Relaxed surfaces of Rh3Si4 (Pnma)

Miller indices refer to the conventional cell with roughly a = 18.8 Å, b = 3.6 Å, c = 5.8 Å. A slab's termination, or an adsorbate's site, needn't be the most stable one. Unless it was free, the lattice is the bulk crystal's, which may come from another functional.

A (011) slab (36 Rh and 48 Si atoms), relaxed in r2SCAN:
84
Lattice="6.8617 0 0 0 18.8104 0 0 0 23.734" pbc="T T F"
Si 6.383 4.355 7.455
Si 2.952 5.05 7.455
Si 0.91 0.906 8.047
Si 4.34 8.499 8.047
Rh 1.495 3.265 8.217
Rh 4.389 3.354 8.195
Rh 0.958 6.051 8.195
Rh 4.926 6.14 8.217
Si 4.898 12.139 8.358
Si 1.467 16.077 8.358
Si 1.326 11.061 8.583
Si 4.757 17.154 8.583
Rh 5.37 0.581 8.892
Rh 1.939 8.825 8.892
Rh 5.994 10.058 9.029
Rh 2.564 18.157 9.029
Si 3.059 1.646 9.221
Si 6.49 7.759 9.221
Si 6.383 2.659 9.276
Si 2.952 6.746 9.276
Rh 2.852 12.652 9.346
Rh 6.283 15.564 9.346
Rh 6.845 12.723 9.517
Rh 3.414 15.493 9.517
Si 3.674 10.331 9.686
Si 0.243 17.885 9.686
Si 4.574 4.402 10.261
Si 1.144 5.003 10.261
Si 4.843 13.752 10.347
Si 1.412 14.463 10.347
Rh 2.539 3.285 11.026
Rh 5.97 6.12 11.026
Si 5.952 0.964 11.137
Si 2.521 8.441 11.137
Si 6.293 11.163 11.26
Si 2.862 17.053 11.26
Rh 6.526 3.317 11.505
Rh 3.095 6.088 11.505
Si 3.179 12.095 11.52
Si 6.61 16.121 11.52
Rh 3.512 0.584 11.604
Rh 0.082 8.821 11.604
Rh 4.083 9.989 12.13
Rh 0.652 18.226 12.13
Si 4.416 2.69 12.214
Si 0.985 6.715 12.214
Rh 1.069 12.722 12.229
Rh 4.5 15.494 12.229
Si 1.302 1.758 12.474
Si 4.733 7.647 12.474
Si 1.643 10.369 12.597
Si 5.074 17.846 12.597
Rh 5.056 12.69 12.708
Rh 1.625 15.525 12.708
Si 2.752 4.347 13.387
Si 6.183 5.058 13.387
Si 3.021 13.808 13.473
Si 6.451 14.408 13.473
Si 3.921 0.925 14.048
Si 0.49 8.48 14.048
Rh 0.75 3.318 14.217
Rh 4.181 6.088 14.217
Rh 4.743 3.247 14.388
Rh 1.312 6.159 14.388
Si 4.536 11.051 14.513
Si 1.212 12.065 14.458
Si 4.643 16.151 14.458
Si 1.105 17.164 14.513
Rh 1.601 0.653 14.705
Rh 5.032 8.752 14.705
Rh 2.225 9.986 14.842
Rh 5.656 18.23 14.842
Si 6.269 1.656 15.151
Si 2.838 7.749 15.151
Si 2.697 2.734 15.376
Si 6.128 6.672 15.376
Rh 6.1 12.67 15.517
Rh 3.206 12.759 15.539
Rh 2.669 15.546 15.517
Rh 6.637 15.456 15.539
Si 6.685 10.311 15.687
Si 3.255 17.904 15.687
Si 1.212 13.76 16.279
Si 4.643 14.455 16.279

A (011) slab with CO added as an adsorbate (1 C, 1 O, 36 Rh and 48 Si atoms), relaxed in r2SCAN with the first 42 atoms held:
86
Lattice="6.8617 0 0 0 18.8104 0 0 0 23.734" pbc="T T F"
Si 6.383 4.355 6.205
Si 2.952 5.05 6.205
Si 0.91 0.906 6.797
Si 4.34 8.499 6.797
Rh 4.389 3.354 6.945
Rh 0.958 6.051 6.945
Rh 1.495 3.265 6.967
Rh 4.926 6.14 6.967
Si 4.898 12.139 7.108
Si 1.467 16.077 7.108
Si 1.326 11.061 7.333
Si 4.757 17.154 7.333
Rh 5.37 0.581 7.642
Rh 1.939 8.825 7.642
Rh 5.994 10.058 7.779
Rh 2.564 18.157 7.779
Si 3.059 1.646 7.971
Si 6.383 2.659 8.026
Si 2.952 6.746 8.026
Si 6.49 7.759 7.971
Rh 2.852 12.652 8.096
Rh 6.283 15.564 8.096
Rh 6.845 12.723 8.267
Rh 3.414 15.493 8.267
Si 3.674 10.331 8.436
Si 0.243 17.885 8.436
Si 4.574 4.402 9.011
Si 1.144 5.003 9.011
Si 4.843 13.752 9.097
Si 1.412 14.463 9.097
Rh 2.539 3.285 9.776
Rh 5.97 6.12 9.776
Si 5.952 0.964 9.887
Si 2.521 8.441 9.887
Si 6.293 11.163 10.01
Si 2.862 17.053 10.01
Rh 6.526 3.317 10.255
Rh 3.095 6.088 10.255
Si 3.179 12.095 10.27
Si 6.61 16.121 10.27
Rh 3.512 0.584 10.354
Rh 0.082 8.821 10.354
Rh 4.078 9.992 10.874
Rh 0.65 18.223 10.882
Si 4.416 2.691 10.965
Si 0.986 6.717 10.967
Rh 1.078 12.718 10.987
Rh 4.499 15.493 10.982
Si 1.302 1.756 11.224
Si 4.733 7.649 11.221
Si 1.643 10.37 11.349
Si 5.07 17.843 11.346
Rh 5.064 12.697 11.425
Rh 1.622 15.515 11.454
Si 2.755 4.351 12.141
Si 6.189 5.059 12.143
Si 6.452 14.406 12.224
Si 3.021 13.786 12.291
Si 3.924 0.92 12.797
Si 0.5 8.491 12.801
Rh 0.755 3.314 12.968
Rh 4.184 6.094 12.967
Rh 4.747 3.246 13.138
Rh 1.318 6.169 13.14
Si 4.541 11.08 13.213
Si 1.24 12.068 13.221
Si 4.646 16.144 13.202
Si 1.109 17.153 13.261
Rh 5.033 8.77 13.431
Rh 1.608 0.641 13.453
Rh 2.233 9.991 13.601
Rh 5.652 18.225 13.592
Si 6.272 1.649 13.893
Si 2.849 7.756 13.918
Si 2.702 2.726 14.122
Si 6.128 6.689 14.122
Rh 6.096 12.696 14.2
Rh 2.667 15.494 14.243
Rh 6.632 15.468 14.292
Si 6.68 10.322 14.442
Si 3.264 17.885 14.449
Rh 3.191 12.658 14.552
Si 1.162 13.781 15.06
Si 4.643 14.496 15.051
C 3.307 11.726 16.237
O 3.395 11.151 17.219

A (011) slab with CO added as an adsorbate (1 C, 1 O, 36 Rh and 48 Si atoms), relaxed in r2SCAN with the first 42 atoms held:
86
Lattice="6.8617 0 0 0 18.8104 0 0 0 23.734" pbc="T T F"
Si 6.383 4.355 6.205
Si 2.952 5.05 6.205
Si 0.91 0.906 6.797
Si 4.34 8.499 6.797
Rh 4.389 3.354 6.945
Rh 0.958 6.051 6.945
Rh 1.495 3.265 6.967
Rh 4.926 6.14 6.967
Si 4.898 12.139 7.108
Si 1.467 16.077 7.108
Si 1.326 11.061 7.333
Si 4.757 17.154 7.333
Rh 5.37 0.581 7.642
Rh 1.939 8.825 7.642
Rh 5.994 10.058 7.779
Rh 2.564 18.157 7.779
Si 3.059 1.646 7.971
Si 6.383 2.659 8.026
Si 2.952 6.746 8.026
Si 6.49 7.759 7.971
Rh 2.852 12.652 8.096
Rh 6.283 15.564 8.096
Rh 6.845 12.723 8.267
Rh 3.414 15.493 8.267
Si 3.674 10.331 8.436
Si 0.243 17.885 8.436
Si 4.574 4.402 9.011
Si 1.144 5.003 9.011
Si 4.843 13.752 9.097
Si 1.412 14.463 9.097
Rh 2.539 3.285 9.776
Rh 5.97 6.12 9.776
Si 5.952 0.964 9.887
Si 2.521 8.441 9.887
Si 6.293 11.163 10.01
Si 2.862 17.053 10.01
Rh 6.526 3.317 10.255
Rh 3.095 6.088 10.255
Si 3.179 12.095 10.27
Si 6.61 16.121 10.27
Rh 3.512 0.584 10.354
Rh 0.082 8.821 10.354
Rh 4.076 9.989 10.887
Rh 0.649 18.226 10.879
Si 4.418 2.69 10.964
Si 0.989 6.702 10.955
Rh 1.057 12.706 11.013
Rh 4.501 15.489 10.967
Si 1.304 1.755 11.222
Si 4.736 7.658 11.224
Si 1.648 10.368 11.346
Si 5.073 17.845 11.344
Rh 1.629 15.523 11.448
Rh 5.049 12.684 11.483
Si 2.772 4.342 12.137
Si 6.203 5.046 12.138
Si 3.018 13.81 12.217
Si 6.448 14.426 12.203
Si 3.929 0.923 12.798
Si 0.542 8.436 12.769
Rh 0.763 3.309 12.965
Rh 4.213 6.085 12.961
Rh 4.756 3.238 13.14
Rh 1.343 6.143 13.13
Si 1.202 12.023 13.25
Si 4.658 16.148 13.199
Si 4.578 11.031 13.283
Si 1.108 17.157 13.261
Rh 1.61 0.646 13.455
Rh 5.088 8.733 13.481
Rh 2.279 9.971 13.578
Rh 5.663 18.228 13.586
Si 6.282 1.651 13.911
Si 2.875 7.736 13.912
Si 2.707 2.728 14.126
Si 6.161 6.652 14.14
Rh 3.224 12.748 14.261
Rh 6.646 15.439 14.289
Rh 2.682 15.55 14.252
Rh 6.102 12.644 14.41
Si 3.263 17.903 14.431
Si 6.781 10.181 14.498
Si 1.262 13.774 15.034
Si 4.635 14.467 15.032
C 6.345 11.311 15.987
O 6.19 11.392 17.145
